Relaxed structures: amorphous Al91Zr9 oxynitride with 41% N

A learned potential made each cell by melting and quenching, and DFT then relaxed it at 0 K.

A cell of the glass, with its volume free (Al39N23O32Zr4), relaxed in r2SCAN+rVV10:
98
Lattice="10.26 0 0 0 10.26 0 0 0 10.26" pbc="T T T"
N 6.1 1.152 0.091
Al 7.184 9.999 0.231
Zr 9.002 7.38 0.376
N 0.521 6.344 0.598
N 7.715 5.713 0.79
Al 6.147 6.72 0.793
Al 3.022 3.087 0.938
O 3.507 9.277 0.909
N 6.815 8.413 1.115
N 9.689 3.612 1.333
Al 9.777 9.956 1.283
Al 3.054 5.96 1.535
O 1.04 0.485 1.632
Al 5.648 1.601 1.789
Al 0.605 4.963 1.877
N 4.744 6.51 1.935
O 8.736 0.891 2.044
Al 7.991 4.317 1.956
Al 2.773 0.328 2.106
N 3.8 1.889 2.118
N 2.412 4.395 2.136
N 9.4 8.386 2.205
Al 10.156 2.083 2.361
O 6.659 3.039 2.364
O 2.328 7.396 2.364
Al 3.962 8.227 2.36
Al 0.628 7.644 2.92
N 6.278 0.397 3.121
Zr 7.486 8.818 3.132
O 0.309 5.929 3.423
O 1.294 2.277 3.47
N 7.369 5.225 3.535
Al 5.553 5.983 3.515
N 3.484 9.554 3.553
Al 7.837 1.35 3.752
O 9.155 2.583 3.808
Zr 3.016 3.275 3.893
O 5.708 7.713 3.973
Al 6.437 3.688 4.061
Al 4.859 0.3 4.307
O 0.75 8.839 4.299
O 8.485 10.121 4.524
N 4.832 4.542 4.555
Al 2.439 8.723 4.837
Al 0.252 2.672 5.035
O 3.904 1.65 5.076
O 6.907 2.343 5.062
Al 0.993 5.814 5.119
Al 8.177 5.811 5.076
O 7.848 7.613 5.181
N 1.63 4.046 5.39
N 2.377 6.986 5.396
Al 10.016 9.91 5.363
Al 6.154 8.045 5.67
O 0.537 1.119 5.754
O 5.474 9.683 5.781
N 9.685 6.114 6.134
O 9.394 3.377 6.287
O 7.039 5.04 6.269
Al 5.274 4.796 6.392
O 2.599 9.668 6.375
Al 3.303 1.045 6.619
O 5.038 6.885 6.645
Al 3.209 6.774 6.927
Zr 7.606 2.778 7.044
Al 8.816 7.635 6.97
N 9.907 9.152 7.127
Al 2.067 3.93 7.165
O 7.004 8.372 7.339
Al 9.631 4.778 7.408
O 3.613 4.984 7.403
Al 5.981 10.087 7.479
O 2.401 2.248 7.558
Al 1.433 8.985 7.591
N 7.459 0.881 7.749
O 4.644 1.005 7.786
O 5.648 3.512 7.779
Al 5.794 7.446 8.222
Al 9.085 0.2 8.334
N 0.907 4.616 8.416
N 2.362 7.575 8.414
O 8.566 6.742 8.569
N 8.483 3.926 8.676
O 4.947 8.898 8.676
O 10.066 1.653 8.825
Al 1.54 1.525 8.931
O 2.061 10.121 8.905
Al 5.333 2.102 9.018
Al 4.412 4.827 9.103
Al 7.574 5.342 9.241
N 5.802 6.018 9.273
Al 1.541 6.099 9.353
Al 3.331 8.956 9.441
Al 10.034 3.366 9.679
O 4.287 3.279 9.92
N 8.931 9.547 9.94
O 3.129 5.627 10.047
O 1.632 2.633 10.248

A cell of the glass, with its volume free (Al41N23O35Zr4), relaxed in r2SCAN+rVV10:
103
Lattice="10.4574 0 0 0 10.4574 0 0 0 10.4574" pbc="T T T"
O 7.197 9.384 0.022
N 7.807 6.734 0.148
Al 3.507 6.769 0.153
Al 7.472 3.235 0.409
O 1.116 10.254 0.49
O 5.263 0.702 0.591
Al 6.311 7.841 0.552
N 9.31 3.363 0.707
O 5.219 6.435 0.745
Al 8.746 9.323 0.887
O 2.766 1.366 1.056
N 3.968 3.783 1.072
O 10.158 6.483 1.205
Al 4.639 9.65 1.25
O 8.947 0.58 1.317
Al 4.368 2.032 1.398
Al 5.471 4.79 1.4
O 1.023 4.322 1.673
O 6.584 3.039 1.903
N 2.804 6.321 1.882
Al 8.519 6.649 1.876
Al 1.813 0.192 2.096
Al 2.758 4.494 2.197
O 5.866 8.755 2.199
O 3.193 9.406 2.206
Al 0.995 6.26 2.326
Al 9.744 4.005 2.467
N 8.575 8.411 2.574
Al 2.908 7.826 2.923
N 8.447 5.262 3.008
Al 9.114 0.901 3.082
O 4.889 1.628 3.106
O 1.158 7.865 3.123
O 5.444 5.3 3.166
Al 6.586 2.082 3.426
N 0.182 10.426 3.359
O 2.401 1.122 3.611
O 9.419 2.62 3.598
Al 10.157 8.677 3.629
Al 7.046 9.115 3.58
O 0.401 5.348 3.797
N 7.481 0.495 3.929
O 2.898 4.482 3.971
Al 6.947 4.981 4.026
O 3.882 7.465 4.345
Al 4.198 5.652 4.436
Al 3.873 1.29 4.472
Al 1.126 0.746 4.719
Al 9.309 5.932 4.683
N 6.911 3.314 4.753
O 9.797 7.676 5.072
O 7.538 6.119 5.217
Al 8.758 3.043 5.339
N 6.516 8.665 5.425
Zr 1.333 4.202 5.483
Al 4.639 8.62 5.544
O 4.244 10.36 5.48
O 3.9 2.478 5.751
N 0.877 2.163 5.866
N 9.681 4.569 5.931
O 1.223 9.918 5.936
Al 5.448 3.447 5.975
N 4.871 5.196 6.05
Zr 7.184 0.261 6.371
Al 7.038 7.153 6.532
N 8.665 1.877 6.775
Al 9.861 8.204 6.794
O 1.824 5.462 6.854
O 9.015 9.774 6.884
N 6.057 2.119 7.1
N 3.794 8.08 7.132
Zr 0.024 0.9 7.242
Al 2.206 9.105 7.217
O 8.69 6.973 7.416
Zr 4.212 1.185 7.534
Al 4.3 6.163 7.497
Al 9.334 5.255 7.597
N 0.853 8.058 7.877
Al 7.52 2.697 8.003
N 6.004 6.905 8.138
N 5.806 10.196 8.106
O 7.837 4.487 8.234
Al 5.075 8.539 8.428
N 2.286 0.083 8.451
Al 1.622 6.386 8.468
O 4.021 2.445 8.987
N 0.001 5.5 9.099
N 3.357 5.611 9.076
O 0.012 1.357 9.232
Al 6.902 5.735 9.276
Al 1.098 9.025 9.626
Al 6.474 0.379 9.737
N 7.59 1.834 9.652
Al 3.338 3.867 9.719
O 1.683 3.142 9.784
Al 1.832 1.238 9.906
Al 9.595 6.896 9.997
O 2.043 7.604 10.041
O 9.815 8.651 10.094
O 4.665 8.555 10.243
O 6.338 4.411 10.294
Al 9.262 1.649 10.418
Al 0.349 4.149 10.365

A cell of the glass, with its volume free (Al39N23O32Zr4), relaxed in r2SCAN+rVV10:
98
Lattice="10.2875 0 0 0 10.2875 0 0 0 10.2875" pbc="T T T"
Al 10.006 0.212 0.082
Al 6.835 0.768 0.142
Al 0.556 4.746 0.066
O 0.768 9.039 0.142
N 3.034 2.27 0.153
N 2.24 5.549 0.272
Al 5.403 6.558 0.282
O 6.846 7.546 0.37
O 8.36 9.804 0.478
Al 8.186 6.298 0.608
N 8.129 2.288 0.656
O 4.801 4.843 0.661
Al 4.215 9.372 0.999
Zr 6.632 3.791 1.113
O 0.487 1.272 1.222
O 4.224 7.553 1.226
N 5.887 10.091 1.45
Al 2.256 1.535 1.593
Al 7.333 8.734 1.627
O 0.254 4.103 1.69
Al 2.914 6.458 1.749
Al 9.618 2.559 1.796
N 8.95 7.563 1.846
Al 0.298 8.258 1.771
N 7.599 5.183 2.121
O 2.953 10.173 2.06
O 1.767 7.601 2.431
O 5.499 2.631 2.566
Al 5.884 0.859 2.954
Al 1.509 4.329 2.952
N 2.342 2.66 3.057
N 3.207 5.189 3.087
O 6.727 7.901 3.142
Al 8.069 6.664 3.179
Al 4.014 3.408 3.32
O 0.123 9.372 3.279
O 9.679 2.025 3.478
O 7.501 0.279 3.635
Al 9.278 0.403 3.86
Zr 2.52 9.265 3.906
O 4.007 7.87 4.181
O 4.786 0.508 4.294
O 0.501 4.527 4.353
Al 3.834 6.118 4.502
Al 5.736 7.873 4.559
O 5.609 6.032 4.739
Zr 1.222 2.353 4.947
N 8.833 6.913 4.895
Al 9.995 8.381 4.851
O 4.559 3.358 5.044
N 1.946 0.427 5.135
O 1.325 7.852 5.257
O 8.025 4.202 5.426
Al 9.564 5.242 5.375
Al 7.332 10.187 5.474
Al 5.004 1.687 5.613
N 9.221 9.928 5.599
Al 6.452 4.927 5.794
N 6.466 8.655 6.033
N 6.78 1.53 6.065
O 3.162 5.786 6.096
Al 8.173 2.685 6.355
N 9.936 2.324 6.451
N 2.179 3.111 6.497
Al 1.676 6.661 6.486
Al 7.907 7.552 6.489
Al 2.85 0.268 6.724
O 3.561 8.924 6.733
Al 3.67 4.071 6.757
N 0.254 5.526 6.963
O 7.131 6.07 7.018
Al 10.15 0.546 7.058
O 5.449 4.293 7.137
N 4.339 1.274 7.357
Al 0.693 3.626 7.459
O 1.44 10.214 7.778
Al 6.268 1.574 7.933
N 8.926 8.034 7.928
Zr 5.102 8.822 7.935
O 7.634 2.84 8.071
Al 6.086 5.498 8.294
Al 9.969 6.653 8.328
O 1.771 7.331 8.284
O 3.306 4.531 8.484
N 9.375 0.655 8.734
N 6.603 10.141 8.701
N 4.823 6.827 8.797
Al 8.265 9.444 8.829
Al 3.061 6.213 8.977
Al 1.96 9.078 9.033
Al 8.968 2.471 9.175
N 0.17 3.475 9.171
Al 3.985 1.283 9.276
N 3.665 9.665 9.531
O 5.656 1.997 9.668
O 7.003 5.218 9.772
O 9.707 6.069 9.951
Al 3.357 4.005 10.21

A cell of the glass, with its volume free (Al42N24O35Zr4), relaxed in r2SCAN+rVV10:
105
Lattice="10.5224 0 0 0 10.5224 0 0 0 10.5224" pbc="T T T"
O 0.232 0.537 0.048
Al 8.748 8.138 0.008
Al 6.601 6.051 0.174
O 0.353 5.881 0.291
N 4.378 3.02 0.395
Al 6.163 3.251 0.459
O 4.617 8.607 0.601
Al 0.266 2.171 0.694
Al 1.81 6.878 0.726
Al 0.318 9.427 0.846
Al 3.634 1.501 1.024
Al 2.837 4.041 0.961
Zr 9.272 4.874 1.139
N 8.124 6.751 1.091
Zr 6.307 9.625 1.349
N 1.956 2.418 1.438
O 5.356 5.838 1.38
N 1.696 8.496 1.546
Al 3.309 9.499 1.472
Al 7.848 1.852 1.708
O 9.246 9.321 1.658
O 4.725 0.295 1.79
N 9.466 2.502 1.943
N 2.547 5.607 1.973
O 6.609 3.088 2.187
Al 4.195 6.29 2.597
O 7.426 0.488 2.729
Al 7.605 7.053 2.838
N 6.418 8.435 2.952
O 2.462 10.402 2.969
Al 2.154 1.63 3.145
N 10.205 4.804 3.099
O 3.739 8.069 3.156
Al 1.324 5.558 3.416
Al 8.939 9.542 3.442
O 3.719 2.303 3.474
Al 10.144 2.958 3.536
Al 1.903 8.667 3.465
Al 6.055 3.966 3.626
N 7.316 5.478 3.812
O 8.824 7.795 3.928
O 1.059 7.176 4.007
N 4.687 5.272 4.114
Al 5.079 8.854 4.129
O 0.185 9.508 4.106
O 0.821 1.909 4.199
Al 6.79 0.762 4.41
Al 8.938 5.044 4.476
N 6.181 2.488 4.899
Al 4.325 1.677 4.969
O 9.15 3.331 5.047
Al 10.193 7.668 5.042
O 8.172 10.307 4.956
O 1.864 4.943 5.067
Al 6.063 6.149 5.066
N 5.236 10.474 5.095
Al 3.58 4.921 5.52
O 5.222 7.719 5.513
O 2.504 8.768 5.475
O 9.839 5.943 5.68
O 2.736 1.046 5.836
Zr 1.096 10.294 5.807
O 3.82 3.276 6.161
O 9.976 0.877 6.31
Al 0.683 5.102 6.407
Al 9.694 2.548 6.544
N 6.481 5.158 6.522
Al 3.707 7.971 6.506
N 10.14 8.638 6.647
Al 8.758 9.929 6.641
Al 2.402 2.437 6.841
Zr 6.427 3.177 6.853
O 0.792 3.311 6.915
Al 5.602 10.063 6.917
N 3.664 6.133 7.061
O 7.118 9.09 7.127
O 8.37 2.956 7.68
O 6.207 0.981 7.81
Al 5.356 5.621 7.86
N 4.172 9.223 7.949
N 0.751 5.977 8.012
O 1.393 10.452 7.988
Al 10.19 7.535 8.198
O 8.883 0.184 8.346
O 3.143 1.863 8.36
O 5.197 3.918 8.424
Al 2.542 5.991 8.508
Al 7.096 8.018 8.539
Al 3.01 0.081 8.695
O 8.562 7.132 8.794
Al 10.468 10.272 8.989
N 5.773 6.858 9.131
Al 7.321 0.4 9.167
Al 3.803 3.255 9.215
Al 0.641 4.725 9.425
Al 8.358 3.12 9.486
Al 4.393 8.047 9.499
N 2.469 4.455 9.58
O 2.81 7.223 9.734
N 10.406 8.603 9.753
N 10.079 3.434 10.014
N 7.212 9.231 9.992
N 7.418 4.441 10.344
N 7.318 1.752 10.423
O 3.064 0.13 10.464

A cell of the glass, with its volume free (Al39N23O32Zr4), relaxed in r2SCAN+rVV10:
98
Lattice="10.3443 0 0 0 10.3443 0 0 0 10.3443" pbc="T T T"
Al 9.637 1.601 0.019
O 5.326 0.948 0.23
Al 3.865 6.897 0.244
Al 4.788 4.404 0.301
Al 8.125 4.473 0.318
Al 0.834 5.426 0.327
O 7.323 9.42 0.669
O 9.45 5.529 0.78
N 2.015 6.901 0.767
Al 1.216 8.54 0.838
Al 5.548 9.608 0.822
O 8.798 2.981 0.867
N 9.713 8.272 0.929
O 3.975 2.927 1.009
O 6.494 4.493 0.967
Al 2.178 2.784 1.119
N 1.55 4.4 1.731
N 4.416 5.837 1.694
N 9.607 0.808 1.827
Al 8.71 9.543 1.793
Al 9.2 6.801 1.914
Al 5.159 1.646 1.979
Al 2.662 5.872 2.215
Al 6.056 5.523 2.391
Al 8.621 2.286 2.463
O 1.497 9.28 2.495
O 2.006 1.822 2.634
N 5.217 10.054 2.575
N 7.603 6.464 2.715
Al 0.78 0.573 2.823
N 6.932 1.816 2.905
Al 0.513 4.354 3.237
O 10.222 6.085 3.323
Al 6.799 0.068 3.576
N 8.242 9.224 3.623
N 4.468 2.084 3.786
N 9.284 3.503 3.758
O 2.377 6.621 3.788
Al 1.942 8.327 3.947
N 6.214 4.652 4.051
Al 8.111 5.024 4.054
Al 4.403 0.201 4.165
Al 2.753 2.476 4.161
Al 7.514 7.6 4.179
Al 6.132 2.817 4.281
O 1.887 4.017 4.436
N 0.483 0.745 4.638
N 3.209 9.315 4.873
Al 10.199 6.703 5.011
O 5.975 7.547 5.035
Al 9.525 9.744 4.968
N 0.503 8.426 5.231
O 5.912 10.332 5.191
N 8.428 6.397 5.348
Al 5.688 5.746 5.443
Al 2.529 5.364 5.505
Al 1.875 0.031 5.749
O 2.757 1.61 5.748
Zr 9.487 2.18 5.673
O 7.23 2.623 5.705
O 4.003 6.36 5.708
Al 4.402 8.126 5.692
N 8.586 0.432 6.125
O 1.036 6.072 6.16
Al 6.859 0.303 6.703
O 9.154 3.98 6.821
N 3.118 4.295 7.027
N 6.26 5.052 7.021
Al 0.891 7.883 7.087
Al 2.524 2.578 7.216
O 0.775 2.221 7.4
O 4.514 8.612 7.386
O 1.745 9.748 7.442
Zr 8.271 6.135 7.537
O 5.945 1.481 7.685
Zr 7.203 3.197 7.7
Al 4.721 4.717 7.932
N 9.642 7.653 7.931
O 2.257 7.301 8.083
O 7.006 9.535 8.087
Al 10.143 3.521 8.265
Al 2.341 5.498 8.353
O 3.144 1.507 8.535
Al 5.823 8.316 8.579
Al 3.118 8.783 8.645
O 8.872 2.333 8.806
O 7.139 7.198 8.869
Al 1.387 0.609 8.965
N 0.875 4.728 9.032
O 8.101 4.687 8.966
Al 4.841 1.693 9.069
O 5.38 3.409 9.077
Zr 8.702 8.841 9.244
O 9.958 0.107 9.323
N 3.96 5.542 9.358
O 2.038 9.548 9.928
N 4.608 8.486 9.976
O 1.121 1.938 10.272

A cell of the glass, with its volume free (Al42N24O35Zr4), relaxed in r2SCAN+rVV10:
105
Lattice="10.5322 0 0 0 10.5322 0 0 0 10.5322" pbc="T T T"
O 9.097 1.911 0.047
N 6.172 5.697 0.063
Al 1.982 0.202 0.186
O 0.538 7.35 0.161
N 3.751 7.432 0.303
Al 4.341 5.502 0.644
O 1.906 1.999 0.734
O 7.276 8.496 0.774
N 0.316 4.148 0.864
Al 6.179 2.671 1.03
Al 0.068 5.943 1.225
Al 9.301 3.116 1.342
Al 6.409 10.035 1.332
O 4.708 3.647 1.372
O 4.713 9.605 1.372
Al 7.325 5.406 1.559
Al 0.663 8.444 1.612
O 8.919 6.208 1.711
Al 3.472 8.491 1.831
N 2.009 9.681 1.766
N 7.598 3.603 1.971
O 6.372 1.197 2.077
Al 1.27 3.044 2.143
Al 7.974 7.998 2.376
N 1.089 6.861 2.555
O 9.699 8.583 2.556
O 10.214 2.416 2.683
O 3.906 5.634 2.661
N 6.694 6.592 2.819
Al 4.019 3.764 2.98
O 7.152 9.516 2.98
O 3.199 1.489 3.213
Al 2.053 0.167 3.297
N 2.195 3.941 3.489
Al 5.06 6.668 3.54
O 4.139 8.15 3.473
Al 2.158 5.83 3.562
Al 6.812 0.502 3.698
Al 7.217 3.193 3.801
Al 10.283 7.342 3.85
O 0.47 0.47 4.12
Al 9.844 1.758 4.272
N 5.287 3.222 4.287
Al 7.312 6.216 4.499
N 7.997 1.599 4.607
Al 4.199 1.693 4.64
O 8.541 7.465 4.566
O 0.012 5.721 4.66
O 2.374 9.753 4.732
O 5.358 0.339 4.772
N 7.746 4.505 5.018
O 2.511 6.833 5.016
Al 3.336 8.38 5.04
Al 1.798 3.427 5.253
N 5.564 6.184 5.278
O 0.26 8.278 5.326
N 0.011 2.918 5.529
Al 9.534 4.52 5.486
Al 0.701 9.982 5.572
Al 5.885 4.354 5.729
O 2.897 2.072 5.839
Al 8.77 8.519 6.02
O 9.372 10.215 6.131
O 6.948 8.717 6.329
Al 5.648 9.966 6.271
Al 8.219 1.046 6.536
N 2.228 4.731 6.476
Zr 0.973 6.419 6.546
N 4.157 8.894 6.676
Zr 5.445 7.153 7.122
O 1.619 10.457 7.123
N 10.005 4.97 7.236
O 9.447 7.498 7.305
N 6.503 0.657 7.372
Al 10.44 3.159 7.443
Al 2.364 1.508 7.508
N 5.537 3.862 7.459
N 9.102 1.922 7.937
Al 2.679 9.198 7.887
Zr 3.396 4.16 7.972
O 7 6.134 7.955
Al 5.593 2.097 8.231
Al 8.779 5.925 8.211
O 4.022 6.278 8.171
N 1.652 7.677 8.203
O 3.867 1.907 8.294
N 1.4 2.769 8.442
Al 6.903 9.993 8.765
O 8.612 9.844 8.932
Al 6.482 4.624 9.04
O 5.958 8.391 8.975
Zr 10.259 8.382 9.123
O 8.325 4.471 9.236
Al 9.681 0.709 9.337
Al 8.188 2.756 9.296
Al 2.735 6.702 9.461
O 3.223 9.951 9.454
O 8.724 7.051 9.624
N 6.417 2.767 9.737
N 0.465 10.166 9.908
N 2.864 4.85 9.992
Al 7.015 7.285 10.025
Al 1.581 3.464 10.149
O 6.029 0.008 10.152
Al 4.665 9.131 10.174
